Relaxed structures: Cmcm BaPd(010) on Fm-3m TaC(100)

1 cell of BaPd(010) on 2 of TaC(100), with [001] along [001]; the film is strained by +1.4% and −3.4% in the plane and +1.8% along its normal. The learned potential PET-MAD placed the film on the substrate, for up to three pairs of terminations. DFT then relaxed up to 6 Å on each side of the interface, with the rest of the substrate held and the rest of the film rigid, and the same atoms of each slab alone.

The interface (4 Ba, 12 C, 4 Pd and 12 Ta atoms), relaxed in r2SCAN+rVV10:
32
Lattice="3.1504 3.1504 0 -3.1504 3.1504 0 0 0 38.4" pbc="T T F"
C -3.147 3.153 7.406
C 0.004 3.153 7.406
Ta -1.571 1.579 7.628
Ta 1.579 1.579 7.628
C -1.575 1.576 9.687
C 1.576 1.576 9.687
Ta 0 0 9.765
Ta 0 3.15 9.765
C 0 0 11.937
Ta -1.575 1.575 11.937
Ta 1.575 1.575 11.937
C 0 3.15 11.937
C -1.576 1.575 14.147
C -1.574 4.725 14.146
Ta 0 0.001 14.2
Ta 0 3.148 14.199
Ta -1.575 1.581 16.35
C 0.005 3.148 16.42
C 3.145 3.148 16.422
Ta -1.577 4.717 16.363
Ta 0.017 3.148 18.492
Ta 3.132 3.148 18.492
C -1.577 1.581 18.71
C -1.576 4.72 18.701
Ba -1.561 4.057 21.653
Pd 1.602 3.995 22.763
Pd 0.01 2.435 24.284
Ba 0.014 5.584 25.077
Ba 0.013 2.431 27.685
Pd 0.015 5.586 28.515
Pd -1.557 4.005 30.087
Ba 1.593 4.008 31.065

The strained slab of Cmcm BaPd(010) alone (4 Ba and 4 Pd atoms), relaxed in r2SCAN+rVV10:
8
Lattice="3.1504 3.1504 0 -3.1504 3.1504 0 0 0 22.4" pbc="T T F"
Ba -1.578 3.957 6.521
Pd 1.583 3.962 7.498
Pd 0.001 2.39 9.074
Ba 0.006 5.531 9.895
Ba 0.001 2.378 12.5
Pd 0.003 5.534 13.33
Pd -1.569 3.953 14.901
Ba 1.58 3.955 15.88
